Relaxed surfaces of Pd5B2 (C2/c)

Miller indices refer to the conventional cell with roughly a = 12.8 Å, b = 5.0 Å, c = 5.5 Å, beta = 97.0°. A slab's termination, or an adsorbate's site, needn't be the most stable one. Unless it was free, the lattice is the bulk crystal's, which may come from another functional.

A (100) slab (8 B and 20 Pd atoms), relaxed in RPBE with the first 12 atoms held:
28
Lattice="5.0187 0 0 0 5.5691 0 0 0 26.258" pbc="T T F"
Pd 2.954 0.573 11.136
Pd 2.065 3.358 11.136
B 1.003 1.442 11.368
B 4.015 4.226 11.368
Pd 4.664 2.605 12.625
Pd 0.355 5.39 12.625
Pd 2.154 1.752 13.633
Pd 2.864 4.536 13.633
B 1.506 0.131 14.89
B 3.513 2.915 14.89
Pd 4.574 0.999 15.122
Pd 0.445 3.784 15.122
Pd 4.651 2.57 7.208
Pd 0.368 5.354 7.208
B 4.038 0.916 8.441
B 0.981 3.701 8.441
Pd 2.1 1.799 8.564
Pd 2.918 4.583 8.564
Pd 4.692 2.572 9.898
Pd 0.326 5.357 9.898
Pd 2.183 1.785 16.36
Pd 2.836 4.569 16.36
Pd 4.61 2.558 17.694
Pd 0.409 5.343 17.694
B 3.49 0.657 17.817
B 1.528 3.441 17.817
Pd 2.142 1.787 19.05
Pd 2.877 4.572 19.05

A (100) slab with H added as an adsorbate (8 B, 1 H and 20 Pd atoms), relaxed in RPBE with the first 20 atoms held:
29
Lattice="5.0187 0 0 0 5.5691 0 0 0 26.258" pbc="T T F"
Pd 4.651 2.57 5.958
Pd 0.368 5.354 5.958
B 4.038 0.916 7.191
B 0.981 3.701 7.191
Pd 2.1 1.799 7.314
Pd 2.918 4.583 7.314
Pd 4.692 2.572 8.648
Pd 0.326 5.357 8.648
Pd 2.954 0.573 9.886
Pd 2.065 3.358 9.886
B 1.003 1.442 10.118
B 4.015 4.226 10.118
Pd 4.664 2.605 11.375
Pd 0.355 5.39 11.375
Pd 2.154 1.752 12.383
Pd 2.864 4.536 12.383
B 1.506 0.131 13.64
B 3.513 2.915 13.64
Pd 4.574 0.999 13.872
Pd 0.445 3.784 13.872
Pd 2.166 1.788 15.098
Pd 2.827 4.573 15.113
Pd 4.552 2.574 16.435
B 1.484 3.427 16.511
B 3.452 0.66 16.552
Pd 0.349 5.344 16.557
Pd 2.119 1.772 17.801
Pd 2.755 4.566 17.823
H 1.33 0.125 18.168

A (100) slab with H added as an adsorbate (8 B, 1 H and 20 Pd atoms), relaxed in RPBE with the first 20 atoms held:
29
Lattice="5.0187 0 0 0 5.5691 0 0 0 26.258" pbc="T T F"
Pd 4.651 2.57 5.958
Pd 0.368 5.354 5.958
B 4.038 0.916 7.191
B 0.981 3.701 7.191
Pd 2.1 1.799 7.314
Pd 2.918 4.583 7.314
Pd 4.692 2.572 8.648
Pd 0.326 5.357 8.648
Pd 2.954 0.573 9.886
Pd 2.065 3.358 9.886
B 1.003 1.442 10.118
B 4.015 4.226 10.118
Pd 4.664 2.605 11.375
Pd 0.355 5.39 11.375
Pd 2.154 1.752 12.383
Pd 2.864 4.536 12.383
B 1.506 0.131 13.64
B 3.513 2.915 13.64
Pd 4.574 0.999 13.872
Pd 0.445 3.784 13.872
Pd 2.17 1.776 15.09
Pd 2.88 4.521 15.097
Pd 0.428 5.323 16.397
Pd 4.68 2.537 16.47
B 1.619 3.447 16.541
B 4.047 0.822 17.535
Pd 2.193 1.837 17.802
Pd 2.869 4.634 17.827
H 3.807 0.531 18.786

A (100) slab with CO added as an adsorbate (8 B, 1 C, 1 O and 20 Pd atoms), relaxed in RPBE with the first 20 atoms held:
30
Lattice="5.0187 0 0 0 5.5691 0 0 0 26.258" pbc="T T F"
Pd 4.651 2.57 5.958
Pd 0.368 5.354 5.958
B 4.038 0.916 7.191
B 0.981 3.701 7.191
Pd 2.1 1.799 7.314
Pd 2.918 4.583 7.314
Pd 4.692 2.572 8.648
Pd 0.326 5.357 8.648
Pd 2.954 0.573 9.886
Pd 2.065 3.358 9.886
B 1.003 1.442 10.118
B 4.015 4.226 10.118
Pd 4.664 2.605 11.375
Pd 0.355 5.39 11.375
Pd 2.154 1.752 12.383
Pd 2.864 4.536 12.383
B 1.506 0.131 13.64
B 3.513 2.915 13.64
Pd 4.574 0.999 13.872
Pd 0.445 3.784 13.872
Pd 2.17 1.759 15.092
Pd 2.845 4.549 15.168
Pd 4.602 2.556 16.395
Pd 0.419 5.33 16.433
B 3.512 0.664 16.504
B 1.511 3.403 16.519
Pd 2.177 1.791 17.767
Pd 2.896 4.57 17.872
C 2.775 4.62 19.807
O 2.668 4.656 20.955

A (100) slab with CO added as an adsorbate (8 B, 1 C, 1 O and 20 Pd atoms), relaxed in RPBE with the first 20 atoms held:
30
Lattice="5.0187 0 0 0 5.5691 0 0 0 26.258" pbc="T T F"
Pd 4.651 2.57 5.958
Pd 0.368 5.354 5.958
B 4.038 0.916 7.191
B 0.981 3.701 7.191
Pd 2.1 1.799 7.314
Pd 2.918 4.583 7.314
Pd 4.692 2.572 8.648
Pd 0.326 5.357 8.648
Pd 2.954 0.573 9.886
Pd 2.065 3.358 9.886
B 1.003 1.442 10.118
B 4.015 4.226 10.118
Pd 4.664 2.605 11.375
Pd 0.355 5.39 11.375
Pd 2.154 1.752 12.383
Pd 2.864 4.536 12.383
B 1.506 0.131 13.64
B 3.513 2.915 13.64
Pd 4.574 0.999 13.872
Pd 0.445 3.784 13.872
Pd 2.171 1.764 15.134
Pd 2.847 4.564 15.122
Pd 4.609 2.543 16.398
Pd 0.424 5.346 16.43
B 3.484 0.644 16.549
B 1.503 3.437 16.476
Pd 2.871 4.528 17.831
Pd 2.167 1.885 17.873
C 2.908 3.182 19.405
O 3.313 3.001 20.483

A (100) slab with C added as an adsorbate (32 B, 1 C and 80 Pd atoms), relaxed in RPBE with the first 60 atoms held:
113
Lattice="-11.1382 0 0 -5.5691 -10.0374 0 0 0 27.2659" pbc="T T F"
Pd -12.579 -9.656 5.91
Pd -7.009 -9.656 5.91
Pd -9.794 -0.382 5.91
Pd -4.225 -0.382 5.91
B -10.946 -9.166 7.235
B -5.376 -9.166 7.235
Pd -14.552 -8.066 7.194
Pd -8.983 -8.066 7.194
Pd -11.731 -7.137 7.162
Pd -6.162 -7.137 7.162
Pd -8.946 -2.901 7.162
Pd -3.377 -2.901 7.162
Pd -11.768 -1.971 7.194
Pd -6.198 -1.971 7.194
B -8.161 -0.872 7.235
B -2.592 -0.872 7.235
B -13.584 -6.288 7.614
B -8.015 -6.288 7.614
B -10.8 -3.749 7.614
B -5.23 -3.749 7.614
Pd -9.777 -5.419 8.351
Pd -4.208 -5.419 8.351
Pd -12.562 -4.618 8.351
Pd -6.993 -4.618 8.351
Pd -12.502 -9.651 8.656
Pd -6.933 -9.651 8.656
Pd -9.718 -0.386 8.656
Pd -4.149 -0.386 8.656
Pd -10.546 -7.863 9.656
Pd -4.977 -7.863 9.656
Pd -13.358 -7.077 9.655
Pd -7.789 -7.077 9.655
Pd -10.573 -2.96 9.655
Pd -5.004 -2.96 9.655
Pd -7.762 -2.175 9.656
Pd -2.192 -2.175 9.656
B -12.181 -8.548 10.865
B -6.612 -8.548 10.865
B -9.396 -1.489 10.865
B -3.827 -1.489 10.865
B -9.419 -6.531 10.966
B -3.85 -6.531 10.966
B -12.204 -3.506 10.966
B -6.635 -3.506 10.966
Pd -14.099 -9.577 11.125
Pd -8.53 -9.577 11.125
Pd -11.33 -5.459 11.087
Pd -5.761 -5.459 11.087
Pd -8.546 -4.579 11.087
Pd -2.976 -4.579 11.087
Pd -11.315 -0.46 11.125
Pd -5.746 -0.46 11.125
Pd -10.545 -7.871 12.383
Pd -4.976 -7.871 12.383
Pd -13.33 -7.187 12.383
Pd -7.761 -7.187 12.383
Pd -10.545 -2.851 12.383
Pd -4.976 -2.851 12.383
Pd -7.761 -2.166 12.383
Pd -2.192 -2.166 12.383
Pd -9.748 -5.472 13.641
Pd -4.188 -5.469 13.646
Pd -12.54 -4.567 13.638
Pd -12.522 -9.578 13.667
Pd -6.966 -9.565 13.694
Pd -6.964 -4.578 13.657
Pd -9.753 -0.462 13.658
Pd -4.175 -0.459 13.707
B -14.455 -8.558 13.8
B -8.892 -8.543 13.823
B -11.672 -6.506 13.83
B -6.111 -6.514 13.806
B -8.89 -3.533 13.805
B -3.327 -3.523 13.828
B -11.682 -1.485 13.799
B -6.102 -1.485 13.805
Pd -10.486 -7.91 15.119
Pd -4.901 -7.891 15.097
Pd -13.268 -7.139 15.127
Pd -7.707 -7.108 15.12
Pd -10.485 -2.898 15.107
Pd -4.945 -2.922 15.118
Pd -7.686 -2.155 15.091
Pd -2.133 -2.119 15.1
Pd -14.128 -9.684 16.153
Pd -11.288 -5.418 16.226
Pd -2.981 -4.588 16.243
Pd -11.319 -0.399 16.229
Pd -5.76 -0.399 16.25
Pd -8.526 -9.616 16.266
Pd -8.513 -4.604 16.286
Pd -5.696 -5.486 16.365
B -15.865 -8.745 17.021
B -13.037 -6.113 17.048
B -10.277 -8.769 17.126
B -7.479 -6.225 17.125
B -10.263 -3.808 17.093
B -4.71 -3.809 17.121
B -7.48 -1.319 17.067
B -1.907 -1.281 17.092
Pd -6.556 -7.976 17.715
Pd -9.336 -6.953 17.668
Pd -12.132 -3.107 17.652
Pd -6.57 -3.101 17.691
Pd -9.366 -2.056 17.688
Pd -3.81 -2.055 17.666
Pd -12.148 -7.848 17.785
Pd -14.766 -7.045 17.85
C -13.764 -8.613 18.82
Pd -9.972 -9.652 18.875
Pd -15.51 -9.599 18.866
Pd -1.621 -0.409 18.856
Pd -7.19 -0.304 18.853

A (100) slab with C added as an adsorbate (32 B, 1 C and 80 Pd atoms), relaxed in RPBE with the first 60 atoms held:
113
Lattice="-11.1382 0 0 -5.5691 -10.0374 0 0 0 27.2659" pbc="T T F"
Pd -12.579 -9.656 5.91
Pd -7.009 -9.656 5.91
Pd -9.794 -0.382 5.91
Pd -4.225 -0.382 5.91
B -10.946 -9.166 7.235
B -5.376 -9.166 7.235
Pd -14.552 -8.066 7.194
Pd -8.983 -8.066 7.194
Pd -11.731 -7.137 7.162
Pd -6.162 -7.137 7.162
Pd -8.946 -2.901 7.162
Pd -3.377 -2.901 7.162
Pd -11.768 -1.971 7.194
Pd -6.198 -1.971 7.194
B -8.161 -0.872 7.235
B -2.592 -0.872 7.235
B -13.584 -6.288 7.614
B -8.015 -6.288 7.614
B -10.8 -3.749 7.614
B -5.23 -3.749 7.614
Pd -9.777 -5.419 8.351
Pd -4.208 -5.419 8.351
Pd -12.562 -4.618 8.351
Pd -6.993 -4.618 8.351
Pd -12.502 -9.651 8.656
Pd -6.933 -9.651 8.656
Pd -9.718 -0.386 8.656
Pd -4.149 -0.386 8.656
Pd -10.546 -7.863 9.656
Pd -4.977 -7.863 9.656
Pd -13.358 -7.077 9.655
Pd -7.789 -7.077 9.655
Pd -10.573 -2.96 9.655
Pd -5.004 -2.96 9.655
Pd -7.762 -2.175 9.656
Pd -2.192 -2.175 9.656
B -12.181 -8.548 10.865
B -6.612 -8.548 10.865
B -9.396 -1.489 10.865
B -3.827 -1.489 10.865
B -9.419 -6.531 10.966
B -3.85 -6.531 10.966
B -12.204 -3.506 10.966
B -6.635 -3.506 10.966
Pd -14.099 -9.577 11.125
Pd -8.53 -9.577 11.125
Pd -11.33 -5.459 11.087
Pd -5.761 -5.459 11.087
Pd -8.546 -4.579 11.087
Pd -2.976 -4.579 11.087
Pd -11.315 -0.46 11.125
Pd -5.746 -0.46 11.125
Pd -10.545 -7.871 12.383
Pd -4.976 -7.871 12.383
Pd -13.33 -7.187 12.383
Pd -7.761 -7.187 12.383
Pd -10.545 -2.851 12.383
Pd -4.976 -2.851 12.383
Pd -7.761 -2.166 12.383
Pd -2.192 -2.166 12.383
Pd -9.753 -0.454 13.626
Pd -4.195 -0.462 13.643
Pd -12.542 -9.57 13.651
Pd -6.982 -9.561 13.652
Pd -9.755 -5.451 13.655
Pd -4.188 -5.45 13.663
Pd -12.548 -4.569 13.654
Pd -6.972 -4.573 13.667
B -11.67 -6.508 13.814
B -6.105 -6.528 13.8
B -8.884 -3.5 13.827
B -3.327 -3.516 13.803
B -11.677 -1.475 13.818
B -8.914 -8.554 13.924
B -14.468 -8.547 13.904
B -6.116 -1.485 13.886
Pd -10.559 -7.861 15.108
Pd -4.957 -7.836 15.11
Pd -13.318 -7.056 15.104
Pd -7.732 -7.084 15.109
Pd -10.503 -2.92 15.119
Pd -4.93 -2.931 15.121
Pd -7.743 -2.15 15.104
Pd -2.126 -2.15 15.109
Pd -14.127 -9.63 16.111
Pd -8.616 -9.605 16.13
Pd -5.785 -0.377 16.133
Pd -11.304 -0.33 16.082
Pd -11.317 -5.41 16.323
Pd -8.515 -4.608 16.338
Pd -5.747 -5.419 16.372
Pd -2.96 -4.587 16.409
B -1.852 -1.19 17.014
B -7.517 -6.266 17.135
B -13.062 -6.24 17.139
B -10.248 -3.789 17.132
B -4.764 -3.782 17.153
B -15.73 -9.1 17.502
B -7.368 -0.872 17.538
B -10.164 -9.092 17.551
Pd -12.122 -8.023 17.576
Pd -6.55 -8.021 17.591
Pd -14.919 -7.092 17.603
Pd -9.382 -7.051 17.604
Pd -6.61 -2.905 17.592
Pd -9.33 -1.976 17.573
Pd -12.059 -3.074 17.767
Pd -3.802 -2.098 17.75
C -1.946 -1.186 18.548
Pd -14.1 -9.644 18.845
Pd -8.603 -9.545 18.929
Pd -11.231 -0.355 18.857
Pd -5.763 -0.339 18.86

A (100) slab with C added as an adsorbate (32 B, 1 C and 80 Pd atoms), relaxed in RPBE with the first 60 atoms held:
113
Lattice="-11.1382 0 0 -5.5691 -10.0374 0 0 0 27.2659" pbc="T T F"
Pd -12.579 -9.656 5.91
Pd -7.009 -9.656 5.91
Pd -9.794 -0.382 5.91
Pd -4.225 -0.382 5.91
B -10.946 -9.166 7.235
B -5.376 -9.166 7.235
Pd -14.552 -8.066 7.194
Pd -8.983 -8.066 7.194
Pd -11.731 -7.137 7.162
Pd -6.162 -7.137 7.162
Pd -8.946 -2.901 7.162
Pd -3.377 -2.901 7.162
Pd -11.768 -1.971 7.194
Pd -6.198 -1.971 7.194
B -8.161 -0.872 7.235
B -2.592 -0.872 7.235
B -13.584 -6.288 7.614
B -8.015 -6.288 7.614
B -10.8 -3.749 7.614
B -5.23 -3.749 7.614
Pd -9.777 -5.419 8.351
Pd -4.208 -5.419 8.351
Pd -12.562 -4.618 8.351
Pd -6.993 -4.618 8.351
Pd -12.502 -9.651 8.656
Pd -6.933 -9.651 8.656
Pd -9.718 -0.386 8.656
Pd -4.149 -0.386 8.656
Pd -10.546 -7.863 9.656
Pd -4.977 -7.863 9.656
Pd -13.358 -7.077 9.655
Pd -7.789 -7.077 9.655
Pd -10.573 -2.96 9.655
Pd -5.004 -2.96 9.655
Pd -7.762 -2.175 9.656
Pd -2.192 -2.175 9.656
B -12.181 -8.548 10.865
B -6.612 -8.548 10.865
B -9.396 -1.489 10.865
B -3.827 -1.489 10.865
B -9.419 -6.531 10.966
B -3.85 -6.531 10.966
B -12.204 -3.506 10.966
B -6.635 -3.506 10.966
Pd -14.099 -9.577 11.125
Pd -8.53 -9.577 11.125
Pd -11.33 -5.459 11.087
Pd -5.761 -5.459 11.087
Pd -8.546 -4.579 11.087
Pd -2.976 -4.579 11.087
Pd -11.315 -0.46 11.125
Pd -5.746 -0.46 11.125
Pd -10.545 -7.871 12.383
Pd -4.976 -7.871 12.383
Pd -13.33 -7.187 12.383
Pd -7.761 -7.187 12.383
Pd -10.545 -2.851 12.383
Pd -4.976 -2.851 12.383
Pd -7.761 -2.166 12.383
Pd -2.192 -2.166 12.383
Pd -12.557 -9.601 13.64
Pd -6.985 -9.569 13.642
Pd -9.777 -0.455 13.643
Pd -4.192 -0.461 13.649
Pd -9.751 -5.444 13.669
Pd -4.188 -5.447 13.68
Pd -12.542 -4.562 13.684
Pd -6.974 -4.567 13.671
B -11.658 -6.509 13.769
B -6.1 -6.521 13.791
B -8.887 -3.487 13.811
B -3.325 -3.49 13.844
B -14.471 -8.56 13.919
B -8.917 -8.554 13.893
B -11.704 -1.485 13.876
B -6.095 -1.513 13.921
Pd -10.548 -7.858 15.099
Pd -4.966 -7.843 15.108
Pd -13.266 -7.095 15.086
Pd -7.745 -7.06 15.09
Pd -10.516 -2.912 15.109
Pd -4.946 -2.948 15.145
Pd -7.754 -2.15 15.108
Pd -2.194 -2.131 15.114
Pd -14.155 -9.611 16.122
Pd -8.561 -9.579 16.113
Pd -5.789 -0.374 16.121
Pd -0.238 -0.348 16.128
Pd -5.828 -5.397 16.347
Pd -2.912 -4.619 16.326
Pd -11.276 -5.385 16.361
Pd -8.535 -4.566 16.412
B -12.982 -6.294 17.078
B -7.56 -6.289 17.098
B -10.295 -3.701 17.148
B -15.728 -9.164 17.539
B -10.132 -9.145 17.535
Pd -3.745 -1.872 17.543
B -1.791 -0.842 17.548
Pd -12.094 -8.064 17.578
Pd -6.513 -8.011 17.611
Pd -9.384 -7.109 17.605
B -4.647 -3.725 17.608
Pd -12.154 -2.88 17.603
Pd -6.587 -2.82 17.613
Pd -9.321 -1.932 17.576
B -7.35 -0.816 17.566
Pd -14.881 -7.069 17.651
C -4.383 -5.182 17.801
Pd -14.088 -9.601 18.865
Pd -8.499 -9.589 18.86
Pd -11.301 -0.368 18.872
Pd -5.712 -0.355 18.879

A (100) slab (32 B and 80 Pd atoms), relaxed in RPBE with the first 60 atoms held:
112
Lattice="-11.1382 0 0 -5.5691 -10.0374 0 0 0 27.2659" pbc="T T F"
Pd -12.579 -9.656 5.91
Pd -7.009 -9.656 5.91
Pd -9.794 -0.382 5.91
Pd -4.225 -0.382 5.91
B -10.946 -9.166 7.235
B -5.376 -9.166 7.235
Pd -14.552 -8.066 7.194
Pd -8.983 -8.066 7.194
Pd -11.731 -7.137 7.162
Pd -6.162 -7.137 7.162
Pd -8.946 -2.901 7.162
Pd -3.377 -2.901 7.162
Pd -11.768 -1.971 7.194
Pd -6.198 -1.971 7.194
B -8.161 -0.872 7.235
B -2.592 -0.872 7.235
B -13.584 -6.288 7.614
B -8.015 -6.288 7.614
B -10.8 -3.749 7.614
B -5.23 -3.749 7.614
Pd -9.777 -5.419 8.351
Pd -4.208 -5.419 8.351
Pd -12.562 -4.618 8.351
Pd -6.993 -4.618 8.351
Pd -12.502 -9.651 8.656
Pd -6.933 -9.651 8.656
Pd -9.718 -0.386 8.656
Pd -4.149 -0.386 8.656
Pd -10.546 -7.863 9.656
Pd -4.977 -7.863 9.656
Pd -13.358 -7.077 9.655
Pd -7.789 -7.077 9.655
Pd -10.573 -2.96 9.655
Pd -5.004 -2.96 9.655
Pd -7.762 -2.175 9.656
Pd -2.192 -2.175 9.656
B -12.181 -8.548 10.865
B -6.612 -8.548 10.865
B -9.396 -1.489 10.865
B -3.827 -1.489 10.865
B -9.419 -6.531 10.966
B -3.85 -6.531 10.966
B -12.204 -3.506 10.966
B -6.635 -3.506 10.966
Pd -14.099 -9.577 11.125
Pd -8.53 -9.577 11.125
Pd -11.33 -5.459 11.087
Pd -5.761 -5.459 11.087
Pd -8.546 -4.579 11.087
Pd -2.976 -4.579 11.087
Pd -11.315 -0.46 11.125
Pd -5.746 -0.46 11.125
Pd -10.545 -7.871 12.383
Pd -4.976 -7.871 12.383
Pd -13.33 -7.187 12.383
Pd -7.761 -7.187 12.383
Pd -10.545 -2.851 12.383
Pd -4.976 -2.851 12.383
Pd -7.761 -2.166 12.383
Pd -2.192 -2.166 12.383
Pd -12.532 -9.573 13.684
Pd -6.963 -9.572 13.684
Pd -9.758 -5.471 13.657
Pd -4.189 -5.471 13.658
Pd -12.543 -4.567 13.658
Pd -6.974 -4.566 13.658
Pd -9.748 -0.465 13.684
Pd -4.178 -0.465 13.683
B -8.893 -8.551 13.824
B -14.463 -8.55 13.825
B -11.682 -6.51 13.81
B -6.114 -6.51 13.807
B -8.898 -3.527 13.807
B -3.329 -3.528 13.808
B -11.678 -1.488 13.824
B -6.109 -1.487 13.824
Pd -10.495 -7.908 15.103
Pd -4.927 -7.907 15.104
Pd -13.293 -7.108 15.11
Pd -7.723 -7.107 15.111
Pd -10.507 -2.93 15.111
Pd -4.937 -2.929 15.111
Pd -7.71 -2.131 15.104
Pd -2.141 -2.132 15.105
Pd -14.088 -9.624 16.225
Pd -8.519 -9.625 16.226
Pd -11.303 -0.415 16.226
Pd -5.734 -0.415 16.224
Pd -11.316 -5.439 16.304
Pd -5.748 -5.437 16.302
Pd -8.531 -4.598 16.305
Pd -2.96 -4.599 16.307
B -15.819 -8.765 17.086
B -10.248 -8.764 17.086
B -13.065 -6.229 17.114
B -7.496 -6.227 17.114
B -10.281 -3.811 17.114
B -4.712 -3.81 17.113
B -7.464 -1.275 17.086
B -1.894 -1.277 17.087
Pd -12.156 -7.987 17.657
Pd -6.585 -7.983 17.664
Pd -14.921 -6.95 17.681
Pd -9.35 -6.952 17.685
Pd -12.134 -3.087 17.69
Pd -6.565 -3.085 17.688
Pd -9.369 -2.055 17.663
Pd -3.801 -2.055 17.663
Pd -15.609 -9.668 18.843
Pd -10.039 -9.667 18.842
Pd -7.254 -0.375 18.844
Pd -1.686 -0.372 18.843

A (100) slab with CH3 added as an adsorbate (32 B, 1 C, 3 H and 80 Pd atoms), relaxed in RPBE with the first 60 atoms held:
116
Lattice="-11.1382 0 0 -5.5691 -10.0374 0 0 0 27.2659" pbc="T T F"
Pd -12.579 -9.656 5.91
Pd -7.009 -9.656 5.91
Pd -9.794 -0.382 5.91
Pd -4.225 -0.382 5.91
B -10.946 -9.166 7.235
B -5.376 -9.166 7.235
Pd -14.552 -8.066 7.194
Pd -8.983 -8.066 7.194
Pd -11.731 -7.137 7.162
Pd -6.162 -7.137 7.162
Pd -8.946 -2.901 7.162
Pd -3.377 -2.901 7.162
Pd -11.768 -1.971 7.194
Pd -6.198 -1.971 7.194
B -8.161 -0.872 7.235
B -2.592 -0.872 7.235
B -13.584 -6.288 7.614
B -8.015 -6.288 7.614
B -10.8 -3.749 7.614
B -5.23 -3.749 7.614
Pd -9.777 -5.419 8.351
Pd -4.208 -5.419 8.351
Pd -12.562 -4.618 8.351
Pd -6.993 -4.618 8.351
Pd -12.502 -9.651 8.656
Pd -6.933 -9.651 8.656
Pd -9.718 -0.386 8.656
Pd -4.149 -0.386 8.656
Pd -10.546 -7.863 9.656
Pd -4.977 -7.863 9.656
Pd -13.358 -7.077 9.655
Pd -7.789 -7.077 9.655
Pd -10.573 -2.96 9.655
Pd -5.004 -2.96 9.655
Pd -7.762 -2.175 9.656
Pd -2.192 -2.175 9.656
B -12.181 -8.548 10.865
B -6.612 -8.548 10.865
B -9.396 -1.489 10.865
B -3.827 -1.489 10.865
B -9.419 -6.531 10.966
B -3.85 -6.531 10.966
B -12.204 -3.506 10.966
B -6.635 -3.506 10.966
Pd -14.099 -9.577 11.125
Pd -8.53 -9.577 11.125
Pd -11.33 -5.459 11.087
Pd -5.761 -5.459 11.087
Pd -8.546 -4.579 11.087
Pd -2.976 -4.579 11.087
Pd -11.315 -0.46 11.125
Pd -5.746 -0.46 11.125
Pd -10.545 -7.871 12.383
Pd -4.976 -7.871 12.383
Pd -13.33 -7.187 12.383
Pd -7.761 -7.187 12.383
Pd -10.545 -2.851 12.383
Pd -4.976 -2.851 12.383
Pd -7.761 -2.166 12.383
Pd -2.192 -2.166 12.383
Pd -12.556 -9.583 13.637
Pd -6.982 -9.574 13.634
Pd -9.772 -0.459 13.638
Pd -4.196 -0.456 13.631
Pd -9.758 -5.456 13.669
Pd -4.19 -5.45 13.695
Pd -12.551 -4.574 13.674
Pd -6.971 -4.573 13.672
B -11.671 -6.521 13.798
B -6.101 -6.525 13.769
B -8.883 -3.507 13.803
B -3.335 -3.498 13.811
B -14.475 -8.55 13.913
B -8.9 -8.543 13.907
B -11.694 -1.488 13.902
B -6.101 -1.506 13.912
Pd -10.539 -7.858 15.108
Pd -4.978 -7.831 15.11
Pd -13.303 -7.06 15.109
Pd -7.717 -7.047 15.109
Pd -10.517 -2.959 15.107
Pd -4.964 -2.953 15.113
Pd -7.763 -2.159 15.099
Pd -2.195 -2.191 15.114
Pd -14.158 -9.642 16.103
Pd -8.578 -9.636 16.074
Pd -5.791 -0.379 16.099
Pd -0.241 -0.387 16.101
Pd -11.3 -5.412 16.392
Pd -8.499 -4.592 16.405
Pd -5.72 -5.331 16.473
Pd -3.012 -4.614 16.499
B -13.063 -6.26 17.134
B -7.461 -6.262 17.136
B -10.274 -3.749 17.141
B -15.722 -9.178 17.525
B -10.141 -9.116 17.481
Pd -6.517 -2.844 17.545
Pd -3.757 -2.032 17.495
B -7.354 -0.866 17.527
B -1.822 -0.924 17.498
Pd -6.53 -8.056 17.567
Pd -12.103 -8.046 17.567
Pd -14.917 -7.153 17.586
Pd -9.332 -7.108 17.592
Pd -12.138 -2.927 17.608
Pd -9.313 -1.969 17.565
B -4.587 -4.052 17.916
Pd -14.076 -9.657 18.847
Pd -8.519 -9.678 18.797
Pd -11.311 -0.398 18.831
Pd -5.704 -0.352 18.83
C -4.597 -4.398 19.48
H -4.488 -5.482 19.657
H -5.536 -4.092 19.972
H -3.77 -3.892 20.003

A (100) slab with CH3 added as an adsorbate (32 B, 1 C, 3 H and 80 Pd atoms), relaxed in RPBE with the first 60 atoms held:
116
Lattice="-11.1382 0 0 -5.5691 -10.0374 0 0 0 27.2659" pbc="T T F"
Pd -12.579 -9.656 5.91
Pd -7.009 -9.656 5.91
Pd -9.794 -0.382 5.91
Pd -4.225 -0.382 5.91
B -10.946 -9.166 7.235
B -5.376 -9.166 7.235
Pd -14.552 -8.066 7.194
Pd -8.983 -8.066 7.194
Pd -11.731 -7.137 7.162
Pd -6.162 -7.137 7.162
Pd -8.946 -2.901 7.162
Pd -3.377 -2.901 7.162
Pd -11.768 -1.971 7.194
Pd -6.198 -1.971 7.194
B -8.161 -0.872 7.235
B -2.592 -0.872 7.235
B -13.584 -6.288 7.614
B -8.015 -6.288 7.614
B -10.8 -3.749 7.614
B -5.23 -3.749 7.614
Pd -9.777 -5.419 8.351
Pd -4.208 -5.419 8.351
Pd -12.562 -4.618 8.351
Pd -6.993 -4.618 8.351
Pd -12.502 -9.651 8.656
Pd -6.933 -9.651 8.656
Pd -9.718 -0.386 8.656
Pd -4.149 -0.386 8.656
Pd -10.546 -7.863 9.656
Pd -4.977 -7.863 9.656
Pd -13.358 -7.077 9.655
Pd -7.789 -7.077 9.655
Pd -10.573 -2.96 9.655
Pd -5.004 -2.96 9.655
Pd -7.762 -2.175 9.656
Pd -2.192 -2.175 9.656
B -12.181 -8.548 10.865
B -6.612 -8.548 10.865
B -9.396 -1.489 10.865
B -3.827 -1.489 10.865
B -9.419 -6.531 10.966
B -3.85 -6.531 10.966
B -12.204 -3.506 10.966
B -6.635 -3.506 10.966
Pd -14.099 -9.577 11.125
Pd -8.53 -9.577 11.125
Pd -11.33 -5.459 11.087
Pd -5.761 -5.459 11.087
Pd -8.546 -4.579 11.087
Pd -2.976 -4.579 11.087
Pd -11.315 -0.46 11.125
Pd -5.746 -0.46 11.125
Pd -10.545 -7.871 12.383
Pd -4.976 -7.871 12.383
Pd -13.33 -7.187 12.383
Pd -7.761 -7.187 12.383
Pd -10.545 -2.851 12.383
Pd -4.976 -2.851 12.383
Pd -7.761 -2.166 12.383
Pd -2.192 -2.166 12.383
Pd -12.554 -9.579 13.641
Pd -6.991 -9.578 13.649
Pd -9.772 -0.462 13.644
Pd -4.198 -0.458 13.646
Pd -9.753 -5.464 13.677
Pd -4.183 -5.461 13.675
Pd -12.537 -4.577 13.679
Pd -6.969 -4.581 13.674
B -8.911 -8.54 13.849
B -11.666 -6.529 13.806
B -6.096 -6.53 13.807
B -8.881 -3.512 13.799
B -3.314 -3.509 13.805
B -14.473 -8.55 13.893
B -11.691 -1.495 13.896
B -6.124 -1.49 13.894
Pd -10.534 -7.88 15.102
Pd -4.971 -7.874 15.106
Pd -13.295 -7.084 15.109
Pd -7.729 -7.096 15.107
Pd -10.509 -2.966 15.107
Pd -4.945 -2.96 15.109
Pd -7.757 -2.178 15.108
Pd -2.193 -2.163 15.11
Pd -14.145 -9.654 16.114
Pd -11.348 -0.396 16.112
Pd -5.8 -0.388 16.114
Pd -8.572 -9.674 16.154
Pd -11.303 -5.433 16.407
Pd -5.737 -5.428 16.405
Pd -8.519 -4.622 16.415
Pd -2.95 -4.621 16.409
B -13.075 -6.294 17.144
B -7.501 -6.293 17.147
B -10.286 -3.755 17.142
B -4.719 -3.761 17.147
B -15.714 -9.18 17.536
B -10.141 -9.183 17.538
B -7.353 -0.876 17.542
B -1.795 -0.879 17.526
Pd -12.106 -8.071 17.571
Pd -6.549 -8.077 17.551
Pd -9.355 -7.159 17.581
Pd -14.93 -7.148 17.596
Pd -12.138 -2.912 17.598
Pd -6.576 -2.906 17.596
Pd -9.328 -1.97 17.572
Pd -3.754 -2 17.592
Pd -14.081 -9.665 18.86
Pd -8.508 -9.7 18.926
Pd -11.32 -0.373 18.859
Pd -5.712 -0.384 18.862
C -3.015 -0.229 20.954
H -3.565 -1.161 21.126
H -1.983 -0.34 21.319
H -9.068 -9.419 21.461
